Relaxed structures: Fm-3m HfB12(111) on Fm-3m Cu(111)

1 cell of HfB12(111) on 4 of Cu(111), with [01-1] along [10-1]; the film is strained by −3.0% and −3.0% in the plane and +0.7% along its normal. The learned potential PET-MAD placed the film on the substrate, for up to three pairs of terminations. DFT then relaxed up to 6 Å on each side of the interface, with the rest of the substrate held and the rest of the film rigid, and the same atoms of each slab alone.

The interface (36 B, 24 Cu and 3 Hf atoms), relaxed in r2SCAN+rVV10:
63
Lattice="5.0479 0 0 -2.5239 4.3716 0 0 0 38.4" pbc="T T F"
Cu 1.262 0.724 7.47
Cu 3.787 0.724 7.47
Cu 0.001 2.909 7.47
Cu 2.525 2.909 7.47
Cu 0 1.452 9.497
Cu 2.524 1.452 9.497
Cu -1.262 3.638 9.497
Cu 1.262 3.638 9.497
Cu 0.005 0.002 11.53
Cu 2.529 0.002 11.53
Cu -1.257 2.188 11.53
Cu 1.267 2.188 11.53
Cu 1.27 0.728 13.588
Cu 3.794 0.73 13.569
Cu 0.006 2.912 13.57
Cu 2.537 2.91 13.57
Cu -0.001 1.461 15.637
Cu 2.543 1.458 15.639
Cu -1.252 3.631 15.639
Cu 1.274 3.64 15.606
Cu 1.267 2.213 17.656
Cu 0.029 4.356 17.659
Cu 2.503 4.359 17.657
Cu -1.26 2.187 17.832
B 0.405 1.23 19.343
B 2.121 1.223 19.341
B -1.264 4.109 19.34
Hf 1.247 3.644 20.219
B -0.397 1.689 20.734
B 2.921 1.687 20.738
B -1.269 3.184 20.737
B 2.926 0.702 22.195
B 4.634 0.703 22.194
B 0.445 2.186 22.196
B 2.069 2.184 22.203
B -0.41 3.668 22.193
B 2.925 3.668 22.202
B 3.773 1.19 23.645
B -0.407 2.689 23.648
B 2.906 2.69 23.654
Hf 1.251 0.73 24.343
B 3.775 0.272 25.033
B 0.388 3.145 25.036
B 2.116 3.147 25.035
B -0.419 0.757 26.484
B 2.917 0.754 26.482
B 0.396 2.162 26.485
B 2.109 2.163 26.483
B -2.086 3.646 26.483
B -0.462 3.643 26.485
B 1.256 2.659 27.921
B 0.405 4.163 27.929
B 2.139 4.15 27.969
Hf 3.734 2.161 28.52
B 2.149 0.287 29.313
B 1.274 1.732 29.291
B 0.404 0.222 29.422
B 0.155 2.004 30.574
B -0.703 3.5 30.564
B 4.393 0.596 30.92
B 1.908 2.037 30.948
B 2.716 3.484 30.9
B 2.736 0.577 30.992

The strained slab of Fm-3m HfB12(111) alone (36 B and 3 Hf atoms), relaxed in r2SCAN+rVV10:
39
Lattice="5.0479 0 0 -2.5239 4.3716 0 0 0 25.6" pbc="T T F"
B 0.467 1.192 7.028
B 2.066 1.181 7.017
B -1.265 4.175 7.018
Hf 1.246 3.642 7.818
B -0.412 1.696 8.326
B 2.933 1.691 8.325
B -1.27 3.169 8.323
B 2.93 0.698 9.777
B 4.635 0.701 9.782
B 0.448 2.184 9.782
B 2.073 2.181 9.786
B -0.405 3.663 9.775
B 2.928 3.664 9.787
B 3.772 1.186 11.233
B -0.405 2.689 11.234
B 2.907 2.687 11.241
Hf 1.251 0.728 11.931
B 3.775 0.27 12.62
B 0.388 3.143 12.624
B 2.116 3.145 12.623
B -0.419 0.755 14.072
B 2.917 0.753 14.069
B 0.396 2.16 14.072
B 2.109 2.161 14.07
B -2.085 3.644 14.071
B -0.461 3.641 14.072
B 1.256 2.657 15.509
B 0.405 4.161 15.516
B 2.139 4.148 15.556
Hf 3.734 2.159 16.108
B 2.149 0.285 16.901
B 1.274 1.73 16.878
B 0.404 0.22 17.009
B 0.155 2.003 18.162
B -0.703 3.499 18.152
B 4.394 0.594 18.508
B 1.908 2.035 18.535
B 2.716 3.482 18.487
B 2.736 0.576 18.579

The interface (36 B, 24 Cu and 3 Hf atoms), relaxed in r2SCAN+rVV10:
63
Lattice="5.0479 0 0 -2.5239 4.3716 0 0 0 38.4" pbc="T T F"
Cu 1.262 0.724 7.503
Cu 3.787 0.724 7.503
Cu 0.001 2.909 7.503
Cu 2.525 2.909 7.503
Cu 0 1.452 9.531
Cu 2.524 1.452 9.531
Cu -1.262 3.638 9.531
Cu 1.262 3.638 9.531
Cu 0.005 0.002 11.563
Cu 2.529 0.002 11.563
Cu -1.257 2.188 11.563
Cu 1.267 2.188 11.563
Cu 1.277 0.733 13.61
Cu 3.799 0.737 13.622
Cu 0.012 2.918 13.603
Cu 2.539 2.915 13.616
Cu 0.029 1.478 15.669
Cu 2.532 1.459 15.707
Cu -1.235 3.648 15.663
Cu 1.268 3.645 15.659
Cu 0.006 0.018 17.626
Cu -1.269 2.203 17.727
Cu 2.529 0.018 17.779
Cu 1.268 2.227 17.798
B 4.014 0.537 19.384
B -0.136 1.965 19.471
B -0.983 3.425 19.51
B 2.396 3.403 19.475
B 2.347 0.495 19.846
B 1.49 1.938 19.902
B 0.114 2.959 20.943
B 3.536 0.135 21.06
B 1.855 3.053 21.117
Hf 0.963 0.567 21.892
B -0.641 2.549 22.427
B 3.528 1.057 22.456
B 2.672 2.559 22.472
B 2.669 0.561 23.91
B 4.38 0.563 23.911
B 0.188 2.047 23.912
B 1.812 2.044 23.912
B -0.67 3.528 23.909
B 2.665 3.527 23.912
B -0.659 1.546 25.362
B 2.661 1.543 25.359
B -1.524 3.043 25.36
Hf 0.999 3.502 26.05
B 0.136 1.088 26.74
B 1.867 1.088 26.737
B -1.523 3.96 26.739
B 2.709 0.589 28.191
B 4.338 0.589 28.191
B 0.144 2.069 28.192
B 1.855 2.069 28.189
B -0.67 3.48 28.193
B 2.67 3.48 28.191
B 0.147 0.097 29.654
B 1.853 0.099 29.656
B 1.001 1.576 29.655
Hf 3.521 2.051 30.067
B 1.004 2.584 30.96
B 0.201 3.964 30.961
B 1.798 3.969 30.962

The strained slab of Fm-3m HfB12(111) alone (36 B and 3 Hf atoms), relaxed in r2SCAN+rVV10:
39
Lattice="5.0479 0 0 -2.5239 4.3716 0 0 0 25.6" pbc="T T F"
B 3.967 0.81 7.02
B -0.212 2.253 7.03
B 2.346 0.755 7.437
B 1.391 2.157 7.409
B -1.06 3.677 7.364
B 2.342 3.811 7.365
B 3.58 0.189 8.633
B 0.094 3.02 8.624
B 1.822 3.03 8.812
Hf 0.944 0.633 9.517
B 3.551 1.071 10.103
B -0.659 2.586 10.101
B 2.652 2.558 10.154
B 2.663 0.591 11.576
B 4.374 0.594 11.577
B 0.181 2.077 11.577
B 1.806 2.074 11.578
B -0.677 3.559 11.575
B 2.659 3.557 11.578
B -0.665 1.576 13.028
B 2.654 1.574 13.024
B -1.53 3.074 13.026
Hf 0.993 3.533 13.716
B 0.129 1.118 14.406
B 1.86 1.118 14.403
B -1.529 3.99 14.405
B 2.702 0.62 15.857
B 4.332 0.619 15.857
B 0.138 2.099 15.857
B 1.849 2.1 15.855
B -0.676 3.511 15.859
B 2.664 3.511 15.856
B 0.14 0.127 17.32
B 1.847 0.129 17.322
B 0.995 1.606 17.321
Hf 3.515 2.081 17.733
B 0.997 2.615 18.626
B 0.195 3.995 18.626
B 1.792 3.999 18.628
